Relaxed structures from a DFT study of As substituting for Si at the (114)[1-10] symmetric tilt grain boundary in C11b WSi2

They can include metastable forms and reference structures, such as a clean host or a free molecule. Learned potentials proposed many of the starting structures, and made any amorphous part.

A periodic cell (1 As, 95 Si and 48 W atoms), relaxed in r2SCAN with the first 24 atoms held:
144
Lattice="6.8128 -5.9878 0 6.8128 5.9878 0 0 0 24.0096" pbc="T T T"
Si 7.663 -3.423 0.211
Si 5.392 2.565 0.211
Si 9.934 2.565 0.211
W 2.41 -1.005 0.593
W 6.952 -1.005 0.593
W 11.494 -1.005 0.593
Si 2.732 1.498 1.086
Si 7.274 1.498 1.086
Si 11.815 1.498 1.086
Si 4.811 -1.777 1.706
Si 9.353 -1.777 1.706
Si 7.082 4.211 1.706
Si 1.899 0.114 22.129
Si 6.441 0.114 22.129
Si 10.982 0.114 22.129
Si 6.487 -2.533 22.416
Si 4.215 3.455 22.416
Si 8.757 3.455 22.416
W 6.388 -5.093 22.952
W 4.117 0.895 22.952
W 8.659 0.895 22.952
Si 4.546 -1.522 23.356
Si 9.088 -1.522 23.356
Si 6.817 4.466 23.356
W 7.206 -5.239 2.113
W 4.935 0.749 2.113
W 9.477 0.749 2.113
Si 7.106 -2.682 2.593
Si 4.836 3.305 2.593
Si 9.377 3.305 2.593
Si 2.62 -0.099 3.072
Si 7.162 -0.099 3.073
Si 11.704 -0.099 3.073
W 4.872 -3.523 3.568
W 9.414 -3.523 3.567
W 7.143 2.465 3.568
Si 4.886 -0.938 4.098
Si 9.428 -0.938 4.098
Si 7.157 5.05 4.098
Si 7.148 -4.375 4.545
Si 4.877 1.613 4.545
Si 9.419 1.614 4.544
W 2.616 -1.806 5.058
W 7.158 -1.808 5.059
W 4.889 4.181 5.059
Si 2.613 0.755 5.556
Si 7.153 0.756 5.559
Si 11.696 0.756 5.56
Si 4.883 -2.66 6.037
Si 9.426 -2.661 6.033
Si 7.156 3.329 6.037
W 0.347 -0.083 6.527
W 4.884 -0.085 6.525
W 9.428 -0.081 6.524
Si 7.155 -3.503 7.056
Si 4.888 2.487 7.052
Si 9.427 2.486 7.052
Si 2.612 -0.927 7.533
Si 7.148 -0.926 7.535
Si 11.702 -0.923 7.534
W 2.621 1.623 8.024
W 7.158 1.623 8.025
W 11.698 1.622 8.027
Si 4.866 -1.774 8.507
Si 9.411 -1.741 8.48
Si 7.146 4.216 8.51
Si 7.166 -5.232 8.973
Si 4.907 0.754 8.965
Si 9.444 0.764 8.978
W 7.115 -2.651 9.49
W 4.858 3.342 9.483
W 9.39 3.333 9.484
Si 2.65 -0.176 10.112
Si 7.187 -0.123 10.121
Si 11.73 -0.123 10.134
Si 4.858 -3.459 10.41
Si 7.138 2.528 10.414
As 9.417 -3.469 10.453
W 4.964 -0.909 10.934
W 9.5 -0.906 10.941
W 7.246 5.082 10.94
Si 6.763 -4.484 11.375
Si 4.629 1.505 11.355
Si 9.077 1.515 11.354
Si 3.698 -2.562 12.232
Si 5.982 3.427 12.236
Si 8.183 -2.538 12.279
W 2.084 1.002 12.635
W 6.694 1.004 12.608
W 11.194 1.015 12.614
Si 1.815 -1.499 13.099
Si 6.321 -1.479 13.106
Si 10.897 -1.496 13.091
Si 6.53 -4.217 13.731
Si 4.253 1.785 13.699
Si 8.824 1.781 13.718
W 4.143 -0.745 14.124
W 8.696 -0.747 14.136
W 6.423 5.238 14.123
Si 4.243 -3.303 14.613
Si 8.783 -3.306 14.618
Si 6.517 2.678 14.608
Si 1.917 0.099 15.094
Si 6.463 0.099 15.091
Si 11.004 0.097 15.087
W 6.477 -2.463 15.587
W 4.209 3.522 15.574
W 8.75 3.526 15.581
Si 6.465 -5.051 16.116
Si 4.195 0.94 16.11
Si 8.738 0.938 16.114
Si 4.204 -1.612 16.561
Si 8.747 -1.615 16.564
Si 6.475 4.372 16.559
W 8.735 -4.183 17.075
W 6.464 1.805 17.071
W 11.008 1.804 17.073
Si 1.927 -0.759 17.576
Si 6.469 -0.758 17.575
Si 11.012 -0.759 17.574
Si 6.468 -3.331 18.054
Si 4.197 2.655 18.052
Si 8.74 2.655 18.052
W 4.196 0.082 18.54
W 8.739 0.082 18.542
W 13.28 0.081 18.541
Si 4.196 -2.491 19.069
Si 8.738 -2.492 19.07
Si 6.467 3.496 19.068
Si 1.929 0.921 19.552
Si 6.471 0.921 19.551
Si 11.013 0.922 19.551
W 1.923 -1.63 20.036
W 6.465 -1.63 20.037
W 11.007 -1.63 20.036
Si 6.481 -4.224 20.525
Si 4.21 1.764 20.525
Si 8.752 1.764 20.525
Si 4.179 -0.768 20.985
Si 8.72 -0.768 20.986
Si 6.449 5.22 20.985
W 4.233 -3.347 21.505
W 8.775 -3.347 21.505
W 6.504 2.641 21.504

A periodic cell (96 Si and 48 W atoms), relaxed in r2SCAN with the first 24 atoms held:
144
Lattice="6.8128 -5.9878 0 6.8128 5.9878 0 0 0 24.0096" pbc="T T T"
Si 7.663 -3.423 0.211
Si 5.392 2.565 0.211
Si 9.934 2.565 0.211
W 2.41 -1.005 0.593
W 6.952 -1.005 0.593
W 11.494 -1.005 0.593
Si 2.732 1.498 1.086
Si 7.274 1.498 1.086
Si 11.815 1.498 1.086
Si 4.811 -1.777 1.706
Si 9.353 -1.777 1.706
Si 7.082 4.211 1.706
Si 1.899 0.114 22.129
Si 6.441 0.114 22.129
Si 10.982 0.114 22.129
Si 6.487 -2.533 22.416
Si 4.215 3.455 22.416
Si 8.757 3.455 22.416
W 6.388 -5.093 22.952
W 4.117 0.895 22.952
W 8.659 0.895 22.952
Si 4.546 -1.522 23.356
Si 9.088 -1.522 23.356
Si 6.817 4.466 23.356
W 7.205 -5.238 2.114
W 4.935 0.75 2.114
W 9.476 0.75 2.114
Si 7.106 -2.681 2.596
Si 4.835 3.307 2.596
Si 9.377 3.307 2.596
Si 2.619 -0.097 3.076
Si 7.161 -0.097 3.076
Si 11.703 -0.097 3.076
W 4.871 -3.522 3.569
W 9.413 -3.522 3.569
W 7.142 2.466 3.569
Si 4.884 -0.936 4.102
Si 9.426 -0.936 4.102
Si 7.155 5.052 4.102
Si 7.146 -4.372 4.55
Si 4.875 1.615 4.55
Si 9.417 1.616 4.55
W 2.614 -1.804 5.061
W 7.156 -1.804 5.061
W 4.885 4.184 5.061
Si 2.609 0.759 5.564
Si 7.151 0.759 5.565
Si 11.693 0.759 5.564
Si 4.881 -2.655 6.043
Si 9.423 -2.655 6.043
Si 7.152 3.332 6.043
W 0.341 -0.081 6.532
W 4.883 -0.081 6.532
W 9.425 -0.081 6.532
Si 7.153 -3.496 7.06
Si 4.882 2.491 7.06
Si 9.424 2.491 7.06
Si 2.608 -0.922 7.542
Si 7.15 -0.922 7.542
Si 11.692 -0.922 7.542
W 2.613 1.629 8.029
W 7.155 1.629 8.029
W 11.697 1.629 8.029
Si 4.869 -1.766 8.518
Si 9.411 -1.765 8.518
Si 7.14 4.222 8.518
Si 7.169 -5.221 8.978
Si 4.899 0.767 8.978
Si 9.44 0.767 8.978
W 7.117 -2.642 9.496
W 4.846 3.345 9.496
W 9.388 3.345 9.496
Si 2.635 -0.117 10.122
Si 7.178 -0.117 10.123
Si 11.72 -0.117 10.122
Si 4.864 -3.457 10.412
Si 9.406 -3.457 10.412
Si 7.135 2.531 10.412
W 4.956 -0.896 10.947
W 9.5 -0.897 10.947
W 7.228 5.092 10.947
Si 6.812 -4.463 11.351
Si 4.541 1.524 11.351
Si 9.081 1.523 11.352
Si 3.695 -2.571 12.223
Si 8.239 -2.57 12.224
Si 5.967 3.418 12.224
W 2.138 1.001 12.595
W 6.678 1.002 12.596
W 11.222 1 12.595
Si 1.812 -1.504 13.087
Si 6.354 -1.503 13.086
Si 10.896 -1.504 13.087
Si 6.547 -4.213 13.71
Si 4.277 1.775 13.71
Si 8.817 1.775 13.711
W 4.151 -0.753 14.12
W 8.693 -0.753 14.12
W 6.421 5.235 14.12
Si 4.251 -3.31 14.602
Si 8.793 -3.31 14.602
Si 6.522 2.678 14.602
Si 1.923 0.093 15.08
Si 6.466 0.093 15.08
Si 11.007 0.093 15.08
W 6.485 -2.469 15.574
W 4.214 3.518 15.574
W 8.756 3.519 15.574
Si 6.47 -5.055 16.107
Si 4.199 0.933 16.107
Si 8.741 0.933 16.107
Si 4.209 -1.619 16.555
Si 8.751 -1.618 16.555
Si 6.48 4.369 16.555
W 8.739 -4.187 17.066
W 6.468 1.801 17.066
W 11.01 1.801 17.066
Si 1.931 -0.762 17.569
Si 6.473 -0.762 17.569
Si 11.015 -0.762 17.569
Si 6.472 -3.335 18.047
Si 4.201 2.653 18.047
Si 8.743 2.653 18.047
W 4.199 0.078 18.537
W 8.741 0.078 18.537
W 13.283 0.078 18.537
Si 4.198 -2.494 19.065
Si 8.74 -2.494 19.065
Si 6.469 3.494 19.065
Si 1.931 0.919 19.547
Si 6.473 0.919 19.547
Si 11.015 0.919 19.547
W 1.925 -1.632 20.033
W 6.467 -1.632 20.033
W 11.009 -1.632 20.033
Si 6.482 -4.225 20.523
Si 4.211 1.763 20.523
Si 8.753 1.763 20.523
Si 4.18 -0.769 20.983
Si 8.722 -0.769 20.983
Si 6.451 5.219 20.983
W 4.234 -3.348 21.502
W 8.776 -3.348 21.502
W 6.505 2.64 21.502

A slab (1 As, 95 Si and 48 W atoms), relaxed in r2SCAN with the first 24 atoms held:
144
Lattice="6.8128 -5.9878 0 6.8128 5.9878 0 0 0 37.21" pbc="T T F"
Si 1.984 0.124 16.901
Si 6.526 0.124 16.901
Si 11.068 0.124 16.901
Si 6.538 -2.527 17.208
Si 4.267 3.461 17.208
Si 8.809 3.461 17.208
W 6.48 -5.102 17.763
W 4.209 0.886 17.763
W 8.751 0.886 17.763
Si 4.564 -1.54 18.155
Si 9.106 -1.54 18.155
Si 6.835 4.448 18.155
Si 7.688 -3.392 19.041
Si 5.416 2.596 19.041
Si 9.958 2.596 19.041
W 2.389 -0.975 19.374
W 6.931 -0.975 19.374
W 11.473 -0.975 19.374
Si 2.749 1.519 19.88
Si 7.291 1.519 19.88
Si 11.833 1.519 19.88
Si 4.812 -1.76 20.519
Si 9.355 -1.76 20.519
Si 7.083 4.228 20.519
As 6.549 -5.468 6.39
Si 4.277 0.473 6.504
Si 8.824 0.474 6.504
W 2.018 0.803 7.523
W 6.55 0.8 7.52
W 11.081 0.805 7.524
Si 1.996 -1.669 7.929
Si 6.533 -1.68 7.93
Si 11.072 -1.667 7.928
Si 6.545 -4.026 8.274
Si 4.271 1.976 8.265
Si 8.819 1.973 8.267
W 4.28 -0.77 8.928
W 8.8 -0.77 8.928
W 6.54 5.23 8.903
Si 4.27 -3.312 9.295
Si 8.814 -3.312 9.295
Si 6.542 2.681 9.286
Si 2.006 0.068 9.883
Si 6.541 0.071 9.889
Si 11.076 0.069 9.883
W 6.542 -2.481 10.424
W 4.276 3.503 10.415
W 8.808 3.502 10.415
Si 6.541 -5.049 10.832
Si 4.274 0.944 10.834
Si 8.809 0.944 10.834
Si 6.541 4.347 11.35
Si 4.269 -1.639 11.353
Si 8.813 -1.639 11.353
W 8.81 -4.193 11.86
W 6.542 1.799 11.863
W 11.086 1.795 11.86
Si 1.999 -0.77 12.359
Si 6.541 -0.769 12.36
Si 11.084 -0.769 12.359
Si 6.542 -3.347 12.846
Si 4.27 2.64 12.846
Si 8.814 2.64 12.846
W 4.269 0.08 13.334
W 8.812 0.08 13.334
W 13.354 0.08 13.332
Si 4.269 -2.494 13.858
Si 8.811 -2.494 13.858
Si 6.54 3.494 13.857
Si 2 0.923 14.329
Si 6.542 0.925 14.329
Si 11.085 0.923 14.329
W 1.998 -1.629 14.84
W 6.54 -1.629 14.84
W 11.081 -1.629 14.84
Si 6.549 -4.224 15.323
Si 4.278 1.764 15.323
Si 8.819 1.764 15.323
Si 4.258 -0.766 15.773
Si 8.799 -0.766 15.773
Si 6.529 5.221 15.773
W 4.296 -3.345 16.297
W 8.837 -3.345 16.298
W 6.566 2.643 16.298
W 7.211 -5.22 20.923
W 4.94 0.768 20.923
W 9.481 0.768 20.923
Si 7.104 -2.66 21.407
Si 4.833 3.327 21.407
Si 9.375 3.327 21.407
Si 2.624 -0.077 21.88
Si 7.166 -0.077 21.88
Si 11.708 -0.077 21.88
W 4.871 -3.505 22.367
W 9.413 -3.505 22.367
W 7.142 2.483 22.367
Si 4.888 -0.915 22.922
Si 9.43 -0.915 22.922
Si 7.159 5.073 22.922
Si 7.147 -4.355 23.365
Si 4.876 1.633 23.365
Si 9.418 1.633 23.365
W 2.62 -1.788 23.859
W 7.161 -1.788 23.859
W 4.891 4.2 23.859
Si 2.612 0.771 24.374
Si 7.154 0.771 24.374
Si 11.695 0.771 24.374
Si 4.887 -2.641 24.848
Si 9.429 -2.641 24.848
Si 7.158 3.347 24.848
W 0.344 -0.067 25.353
W 4.886 -0.067 25.353
W 9.427 -0.067 25.353
Si 7.157 -3.502 25.863
Si 4.886 2.486 25.863
Si 9.428 2.486 25.863
Si 2.615 -0.918 26.383
Si 7.157 -0.918 26.383
Si 11.698 -0.918 26.383
W 2.617 1.642 26.795
W 7.159 1.642 26.795
W 11.7 1.642 26.795
Si 4.887 -1.793 27.327
Si 9.429 -1.793 27.327
Si 7.158 4.194 27.327
Si 7.157 -5.173 27.926
Si 4.886 0.815 27.926
Si 9.428 0.815 27.926
W 7.157 -2.631 28.288
W 4.886 3.357 28.288
W 9.428 3.357 28.288
Si 2.616 0.111 28.947
Si 7.158 0.111 28.947
Si 11.7 0.111 28.946
Si 4.886 -3.529 29.288
Si 9.427 -3.529 29.288
Si 7.157 2.459 29.288
W 4.89 -1.058 29.691
W 9.432 -1.058 29.691
W 7.161 4.93 29.691
Si 2.619 -1.387 30.715
Si 7.161 -1.387 30.715
Si 11.703 -1.387 30.715

A slab (1 As, 95 Si and 48 W atoms), relaxed in r2SCAN with the first 24 atoms held:
144
Lattice="6.8128 -5.9878 0 6.8128 5.9878 0 0 0 37.21" pbc="T T F"
Si 1.984 0.124 16.901
Si 6.526 0.124 16.901
Si 11.068 0.124 16.901
Si 6.538 -2.527 17.208
Si 4.267 3.461 17.208
Si 8.809 3.461 17.208
W 6.48 -5.102 17.763
W 4.209 0.886 17.763
W 8.751 0.886 17.763
Si 4.564 -1.54 18.155
Si 9.106 -1.54 18.155
Si 6.835 4.448 18.155
Si 7.688 -3.392 19.041
Si 5.416 2.596 19.041
Si 9.958 2.596 19.041
W 2.389 -0.975 19.374
W 6.931 -0.975 19.374
W 11.473 -0.975 19.374
Si 2.749 1.519 19.88
Si 7.291 1.519 19.88
Si 11.833 1.519 19.88
Si 4.812 -1.76 20.519
Si 9.355 -1.76 20.519
Si 7.083 4.228 20.519
Si 6.554 -5.511 6.496
Si 4.283 0.476 6.497
Si 8.825 0.477 6.496
W 2.011 0.802 7.521
W 6.553 0.802 7.521
W 11.095 0.802 7.521
Si 1.989 -1.669 7.926
Si 6.531 -1.669 7.926
Si 11.073 -1.669 7.926
Si 6.547 -4.018 8.268
Si 4.276 1.97 8.268
Si 8.818 1.97 8.268
W 4.269 -0.77 8.922
W 8.81 -0.77 8.922
W 6.54 5.218 8.922
Si 4.272 -3.313 9.293
Si 8.814 -3.313 9.293
Si 6.543 2.674 9.293
Si 1.999 0.069 9.887
Si 6.541 0.069 9.887
Si 11.083 0.069 9.887
W 6.542 -2.485 10.414
W 4.271 3.503 10.414
W 8.813 3.503 10.414
Si 6.541 -5.044 10.832
Si 4.27 0.944 10.832
Si 8.812 0.944 10.832
Si 4.27 -1.64 11.351
Si 8.812 -1.64 11.351
Si 6.541 4.347 11.351
W 8.813 -4.191 11.864
W 6.542 1.796 11.864
W 11.084 1.796 11.864
Si 1.999 -0.769 12.36
Si 6.541 -0.769 12.36
Si 11.083 -0.769 12.36
Si 6.542 -3.347 12.845
Si 4.271 2.641 12.845
Si 8.813 2.641 12.845
W 4.27 0.079 13.333
W 8.812 0.079 13.333
W 13.354 0.079 13.333
Si 4.269 -2.494 13.857
Si 8.811 -2.494 13.857
Si 6.54 3.494 13.857
Si 2.001 0.923 14.329
Si 6.542 0.923 14.329
Si 11.084 0.923 14.329
W 1.998 -1.629 14.84
W 6.54 -1.629 14.84
W 11.082 -1.629 14.84
Si 6.549 -4.224 15.323
Si 4.278 1.764 15.323
Si 8.82 1.764 15.323
Si 4.258 -0.766 15.773
Si 8.8 -0.766 15.773
Si 6.529 5.222 15.773
W 4.295 -3.345 16.298
W 8.837 -3.345 16.299
W 6.566 2.642 16.298
W 7.21 -5.219 20.924
W 4.939 0.769 20.923
W 9.481 0.767 20.922
Si 7.104 -2.66 21.408
Si 4.833 3.327 21.408
Si 9.374 3.327 21.404
Si 2.624 -0.075 21.88
Si 7.166 -0.077 21.88
Si 11.707 -0.077 21.88
W 4.871 -3.504 22.367
W 9.413 -3.502 22.372
W 7.141 2.484 22.367
Si 4.889 -0.913 22.921
Si 9.429 -0.914 22.921
Si 7.157 5.075 22.921
Si 7.146 -4.354 23.367
Si 4.876 1.634 23.366
Si 9.418 1.633 23.36
W 2.619 -1.786 23.851
W 7.162 -1.787 23.863
W 4.888 4.2 23.863
Si 2.611 0.774 24.378
Si 7.153 0.773 24.374
Si 11.694 0.773 24.374
Si 4.889 -2.641 24.844
Si 7.154 3.346 24.844
Si 9.428 -2.637 24.852
W 0.343 -0.064 25.354
W 4.885 -0.064 25.354
W 9.427 -0.064 25.35
Si 9.427 2.486 25.85
Si 7.16 -3.5 25.871
Si 4.881 2.488 25.871
Si 2.614 -0.932 26.347
Si 7.159 -0.915 26.386
Si 11.694 -0.915 26.386
W 2.615 1.65 26.832
W 7.152 1.647 26.794
W 11.705 1.647 26.794
Si 4.899 -1.796 27.321
Si 9.428 -1.773 27.326
Si 7.144 4.191 27.321
Si 7.146 -5.175 27.923
Si 4.895 0.812 27.922
Si 9.427 0.817 27.904
W 9.428 3.361 28.249
W 7.184 -2.633 28.303
W 4.858 3.354 28.303
Si 2.614 -0.062 28.783
Si 7.15 0.132 28.952
Si 11.705 0.134 28.954
Si 4.846 -3.516 29.296
Si 7.203 2.472 29.296
As 9.429 -3.574 29.469
W 4.891 -1.064 29.691
W 9.428 -0.997 29.676
W 7.15 4.923 29.691
Si 7.156 -1.357 30.72
Si 11.698 -1.358 30.72
Si 2.615 -1.315 30.728

A slab (1 As, 95 Si and 48 W atoms), relaxed in r2SCAN with the first 24 atoms held:
144
Lattice="6.8128 -5.9878 0 6.8128 5.9878 0 0 0 37.21" pbc="T T F"
Si 1.984 0.124 16.901
Si 6.526 0.124 16.901
Si 11.068 0.124 16.901
Si 6.538 -2.527 17.208
Si 4.267 3.461 17.208
Si 8.809 3.461 17.208
W 6.48 -5.102 17.763
W 4.209 0.886 17.763
W 8.751 0.886 17.763
Si 4.564 -1.54 18.155
Si 9.106 -1.54 18.155
Si 6.835 4.448 18.155
Si 7.688 -3.392 19.041
Si 5.416 2.596 19.041
Si 9.958 2.596 19.041
W 2.389 -0.975 19.374
W 6.931 -0.975 19.374
W 11.473 -0.975 19.374
Si 2.749 1.519 19.88
Si 7.291 1.519 19.88
Si 11.833 1.519 19.88
Si 4.812 -1.76 20.519
Si 9.355 -1.76 20.519
Si 7.083 4.228 20.519
Si 6.554 -5.511 6.497
Si 4.283 0.477 6.497
Si 8.825 0.477 6.497
W 2.011 0.802 7.521
W 6.553 0.802 7.521
W 11.095 0.802 7.521
Si 1.989 -1.669 7.926
Si 6.531 -1.67 7.926
Si 11.073 -1.669 7.926
Si 6.547 -4.018 8.268
Si 4.276 1.97 8.268
Si 8.818 1.97 8.268
W 4.268 -0.77 8.922
W 8.81 -0.77 8.922
W 6.539 5.218 8.922
Si 4.272 -3.313 9.293
Si 8.814 -3.313 9.293
Si 6.543 2.674 9.293
Si 1.999 0.069 9.887
Si 6.541 0.069 9.887
Si 11.082 0.069 9.886
W 6.542 -2.485 10.414
W 4.271 3.503 10.414
W 8.813 3.503 10.414
Si 6.541 -5.044 10.832
Si 4.27 0.944 10.832
Si 8.812 0.944 10.832
Si 4.27 -1.64 11.351
Si 8.812 -1.64 11.351
Si 6.541 4.347 11.351
W 8.813 -4.191 11.864
W 6.542 1.797 11.864
W 11.084 1.797 11.864
Si 1.999 -0.769 12.36
Si 6.541 -0.769 12.36
Si 11.083 -0.769 12.36
Si 6.542 -3.347 12.845
Si 4.271 2.641 12.845
Si 8.813 2.641 12.845
W 4.27 0.079 13.333
W 8.812 0.079 13.333
W 13.354 0.079 13.333
Si 4.269 -2.494 13.857
Si 8.811 -2.494 13.857
Si 6.54 3.494 13.857
Si 2 0.923 14.329
Si 6.542 0.923 14.329
Si 11.084 0.923 14.329
W 1.998 -1.629 14.84
W 6.54 -1.629 14.84
W 11.082 -1.629 14.84
Si 6.549 -4.224 15.323
Si 4.278 1.764 15.323
Si 8.82 1.764 15.323
Si 4.258 -0.766 15.773
Si 8.8 -0.766 15.773
Si 6.529 5.222 15.773
W 4.295 -3.345 16.298
W 8.837 -3.345 16.298
W 6.566 2.643 16.298
W 7.21 -5.22 20.922
W 4.94 0.768 20.925
W 9.48 0.768 20.925
Si 7.104 -2.661 21.404
Si 4.834 3.327 21.408
Si 9.374 3.327 21.408
Si 2.624 -0.078 21.879
Si 7.166 -0.077 21.881
Si 11.708 -0.078 21.879
W 4.871 -3.504 22.367
W 9.413 -3.504 22.367
W 7.142 2.484 22.371
Si 4.888 -0.914 22.922
Si 9.43 -0.914 22.922
Si 7.159 5.073 22.921
Si 7.147 -4.354 23.361
Si 4.877 1.634 23.366
Si 9.417 1.634 23.366
W 2.62 -1.786 23.86
W 7.161 -1.787 23.862
W 4.89 4.202 23.86
Si 2.611 0.772 24.371
Si 7.154 0.776 24.385
Si 11.696 0.772 24.372
Si 4.883 -2.64 24.849
Si 9.431 -2.64 24.849
Si 7.157 3.342 24.857
W 0.344 -0.067 25.35
W 4.886 -0.064 25.358
W 9.427 -0.064 25.358
Si 7.157 -3.508 25.851
Si 4.89 2.488 25.861
Si 9.424 2.489 25.861
Si 2.619 -0.917 26.379
Si 7.156 -0.93 26.367
Si 11.694 -0.917 26.379
W 2.619 1.643 26.786
W 7.158 1.65 26.806
W 11.698 1.643 26.786
Si 4.905 -1.79 27.339
Si 9.41 -1.79 27.34
Si 7.157 4.224 27.327
Si 7.157 -5.172 27.923
Si 4.841 0.814 27.901
Si 9.473 0.814 27.901
W 7.157 -2.675 28.275
W 4.882 3.363 28.284
W 9.434 3.363 28.283
Si 2.612 0.115 28.951
Si 11.705 0.115 28.952
Si 4.864 -3.532 29.286
Si 9.45 -3.532 29.287
As 7.159 0.257 29.259
Si 7.16 2.588 29.257
W 4.891 -1.063 29.702
W 9.43 -1.062 29.703
W 7.16 4.979 29.709
Si 7.161 -1.64 30.727
Si 2.623 -1.38 30.726
Si 11.697 -1.38 30.726

A slab (96 Si and 48 W atoms), relaxed in r2SCAN with the first 24 atoms held:
144
Lattice="6.8128 -5.9878 0 6.8128 5.9878 0 0 0 37.21" pbc="T T F"
Si 1.984 0.124 16.901
Si 6.526 0.124 16.901
Si 11.068 0.124 16.901
Si 6.538 -2.527 17.208
Si 4.267 3.461 17.208
Si 8.809 3.461 17.208
W 6.48 -5.102 17.763
W 4.209 0.886 17.763
W 8.751 0.886 17.763
Si 4.564 -1.54 18.155
Si 9.106 -1.54 18.155
Si 6.835 4.448 18.155
Si 7.688 -3.392 19.041
Si 5.416 2.596 19.041
Si 9.958 2.596 19.041
W 2.389 -0.975 19.374
W 6.931 -0.975 19.374
W 11.473 -0.975 19.374
Si 2.749 1.519 19.88
Si 7.291 1.519 19.88
Si 11.833 1.519 19.88
Si 4.812 -1.76 20.519
Si 9.355 -1.76 20.519
Si 7.083 4.228 20.519
Si 6.552 -5.509 6.496
Si 4.281 0.476 6.497
Si 8.823 0.476 6.497
W 2.01 0.802 7.521
W 6.551 0.801 7.521
W 11.092 0.802 7.521
Si 1.987 -1.669 7.926
Si 6.534 -1.671 7.927
Si 11.081 -1.669 7.926
Si 6.546 -4.022 8.273
Si 4.275 1.972 8.265
Si 8.817 1.972 8.266
W 4.269 -0.77 8.921
W 8.812 -0.77 8.921
W 6.541 5.218 8.923
Si 4.271 -3.314 9.293
Si 8.814 -3.314 9.293
Si 6.543 2.674 9.292
Si 2 0.069 9.887
Si 6.542 0.069 9.886
Si 11.083 0.069 9.887
W 6.542 -2.484 10.414
W 4.271 3.503 10.414
W 8.813 3.503 10.414
Si 6.542 -5.044 10.833
Si 4.271 0.944 10.832
Si 8.812 0.944 10.832
Si 4.27 -1.641 11.351
Si 8.813 -1.641 11.351
Si 6.542 4.347 11.351
W 8.813 -4.191 11.864
W 6.542 1.796 11.863
W 11.084 1.796 11.864
Si 1.999 -0.769 12.36
Si 6.541 -0.769 12.36
Si 11.083 -0.769 12.36
Si 6.542 -3.347 12.845
Si 4.271 2.641 12.845
Si 8.813 2.641 12.845
W 4.27 0.079 13.333
W 8.812 0.079 13.333
W 13.354 0.079 13.333
Si 4.269 -2.494 13.857
Si 8.811 -2.494 13.857
Si 6.54 3.493 13.857
Si 2.001 0.923 14.329
Si 6.543 0.923 14.329
Si 11.084 0.923 14.329
W 1.998 -1.629 14.84
W 6.54 -1.629 14.84
W 11.082 -1.629 14.84
Si 6.549 -4.224 15.323
Si 4.278 1.764 15.323
Si 8.82 1.764 15.323
Si 4.258 -0.766 15.773
Si 8.8 -0.766 15.773
Si 6.529 5.222 15.773
W 4.295 -3.345 16.298
W 8.837 -3.345 16.298
W 6.566 2.643 16.298
W 7.21 -5.22 20.923
W 4.939 0.768 20.923
W 9.481 0.768 20.923
Si 7.104 -2.66 21.407
Si 4.833 3.327 21.407
Si 9.375 3.327 21.407
Si 2.624 -0.078 21.88
Si 7.166 -0.078 21.88
Si 11.708 -0.077 21.88
W 4.871 -3.505 22.367
W 9.413 -3.505 22.367
W 7.142 2.483 22.367
Si 4.888 -0.915 22.922
Si 9.43 -0.915 22.922
Si 7.159 5.073 22.922
Si 7.147 -4.355 23.365
Si 4.876 1.633 23.365
Si 9.418 1.633 23.365
W 2.619 -1.788 23.859
W 7.161 -1.788 23.859
W 4.89 4.2 23.859
Si 2.612 0.771 24.374
Si 7.153 0.771 24.374
Si 11.695 0.771 24.374
Si 4.887 -2.641 24.848
Si 9.429 -2.641 24.848
Si 7.157 3.347 24.848
W 0.343 -0.067 25.353
W 4.885 -0.067 25.353
W 9.427 -0.067 25.353
Si 7.157 -3.502 25.863
Si 4.886 2.486 25.863
Si 9.428 2.486 25.863
Si 2.614 -0.918 26.383
Si 7.156 -0.918 26.383
Si 11.698 -0.918 26.383
W 2.616 1.642 26.795
W 7.158 1.642 26.795
W 11.7 1.642 26.795
Si 4.887 -1.793 27.327
Si 9.429 -1.793 27.327
Si 7.158 4.194 27.327
Si 7.157 -5.173 27.926
Si 4.886 0.815 27.926
Si 9.428 0.815 27.926
W 7.158 -2.631 28.288
W 4.887 3.357 28.288
W 9.428 3.357 28.288
Si 2.616 0.111 28.947
Si 7.158 0.111 28.947
Si 11.7 0.111 28.947
Si 4.887 -3.529 29.288
Si 9.429 -3.529 29.288
Si 7.158 2.459 29.288
W 4.889 -1.058 29.691
W 9.431 -1.058 29.691
W 7.16 4.93 29.691
Si 2.618 -1.387 30.715
Si 7.16 -1.387 30.715
Si 11.702 -1.387 30.715
